Relaxed structures: Ca2OsO6

In Ca2OsO6, a fraction x of the Ca atoms was replaced by Ba. Every composition used one cell of 9 atoms with 2 of these sites, and the atoms and the lattice relaxed.

Ca2OsO6 (P-3), relaxed in optB86b-vdW (VASP):
{"group": "P-3", "cell": {"a": 5.362, "c": 4.208}, "sites": [["Ca", "2d", "1/3", "2/3", 0.6896], ["O", "6g", 0.0962, 0.7693, 0.2474], ["Os", "1a", 0, 0, 0]]}

Ca2OsO6 (P-3), relaxed in MS0 (VASP):
{"group": "P-3", "cell": {"a": 5.39, "c": 4.256}, "sites": [["Ca", "2d", "1/3", "2/3", 0.6832], ["O", "6g", 0.0956, 0.7731, 0.2433], ["Os", "1a", 0, 0, 0]]}

BaCaOsO6 (P3), relaxed in PBEsol (our DFT code):
{"group": "P3", "cell": {"a": 5.529, "c": 4.393}, "sites": [["Ba", "1b", "1/3", "2/3", 0.7286], ["Ca", "1c", "2/3", "1/3", 0.3563], ["O", "3d", 0.0855, 0.7747, 0.2261], ["O", "3d", 0.3157, 0.1253, 0.7479], ["Os", "1a", 0, 0, 0.993]]}

BaCaOsO6 (P3), relaxed in optB86b-vdW (VASP):
{"group": "P3", "cell": {"a": 5.56, "c": 4.403}, "sites": [["Ba", "1b", "1/3", "2/3", 0.7278], ["Ca", "1c", "2/3", "1/3", 0.3459], ["O", "3d", 0.0873, 0.774, 0.2296], ["O", "3d", 0.3188, 0.1285, 0.748], ["Os", "1a", 0, 0, 0.9937]]}

BaCaOsO6 (P3), relaxed in MS0 (VASP):
{"group": "P3", "cell": {"a": 5.586, "c": 4.468}, "sites": [["Ba", "1b", "1/3", "2/3", 0.7279], ["Ca", "1c", "2/3", "1/3", 0.3595], ["O", "3d", 0.0811, 0.7729, 0.2227], ["O", "3d", 0.3136, 0.1229, 0.7507], ["Os", "1a", 0, 0, 0.9924]]}

Ba2OsO6 (P-3m1), relaxed in optB86b-vdW (VASP):
{"group": "P-3m1", "cell": {"a": 5.685, "c": 4.544}, "sites": [["Ba", "2d", "1/3", "2/3", 0.7215], ["O", "6i", 0.1576, 0.3151, 0.2325], ["Os", "1a", 0, 0, 0]]}

Ba2OsO6 (P-3m1), relaxed in MS0 (VASP):
{"group": "P-3m1", "cell": {"a": 5.703, "c": 4.611}, "sites": [["Ba", "2d", "1/3", "2/3", 0.7189], ["O", "6i", 0.1559, 0.3117, 0.2274], ["Os", "1a", 0, 0, 0]]}
